Relaxed structures from a DFT study of gaseous Mo(EtCp)(NO); name: (ethylcyclopentadienyl)(nitrosyl)molybdenum

They can include metastable forms and fragments. An ion may have rearranged or come apart. Learned potentials proposed many of the starting structures.

The neutral form of Mo(EtCp)(NO) (7 C, 9 H, 1 Mo, 1 N and 1 O atoms, triplet), relaxed in ωB97X-D3(BJ):
19
pbc="F F F"
Mo 0.554 1.762 -0.078
C -1.265 0.45 0.668
C -0.098 -0.351 0.471
C 0.066 -1.518 -0.469
C -0.614 -1.338 -1.824
C 0.877 0.086 1.435
C 0.31 1.139 2.21
C -1.001 1.378 1.715
H -2.196 0.37 0.106
H -0.329 -2.42 0.032
H 1.144 -1.691 -0.616
H -0.474 -2.232 -2.452
H -1.699 -1.178 -1.715
H -0.191 -0.474 -2.359
H 1.866 -0.354 1.566
H 0.797 1.669 3.028
H -1.699 2.128 2.091
N 1.627 1.445 -1.45
O 2.327 1.128 -2.36

The cation of Mo(EtCp)(NO) (7 C, 9 H, 1 Mo, 1 N and 1 O atoms, charge +1, doublet), relaxed in ωB97X-D3(BJ):
19
pbc="F F F"
Mo 0.141 -0.666 1.132
C -1.18 1.118 0.453
C -0.415 0.616 -0.637
C 0.853 1.238 -1.172
C 1.981 0.937 -0.167
C -0.81 -0.746 -0.864
C -1.825 -1.077 0.095
C -2.036 0.068 0.911
H -1.11 2.12 0.879
H 1.094 0.813 -2.157
H 0.734 2.324 -1.298
H 2.975 1.221 -0.544
H 1.845 1.485 0.784
H 2.103 -0.164 0.019
H -0.429 -1.402 -1.647
H -2.348 -2.03 0.173
H -2.737 0.131 1.745
N 0.545 -2.42 1.211
O 0.618 -3.565 1.083

The anion of Mo(EtCp)(NO) (7 C, 9 H, 1 Mo, 1 N and 1 O atoms, charge -1, quartet), relaxed in ωB97X-D3(BJ):
19
pbc="F F F"
Mo 0.737 1.711 -0.083
C -1.213 0.455 0.646
C -0.117 -0.456 0.572
C 0.013 -1.645 -0.348
C -0.4 -1.368 -1.796
C 0.815 -0.077 1.582
C 0.305 1.065 2.266
C -0.952 1.391 1.689
H -2.103 0.435 0.015
H -0.589 -2.482 0.055
H 1.063 -1.983 -0.327
H -0.292 -2.273 -2.418
H -1.453 -1.046 -1.854
H 0.216 -0.563 -2.226
H 1.762 -0.58 1.785
H 0.793 1.594 3.085
H -1.601 2.215 1.986
N 1.321 1.815 -1.728
O 1.695 1.791 -2.9
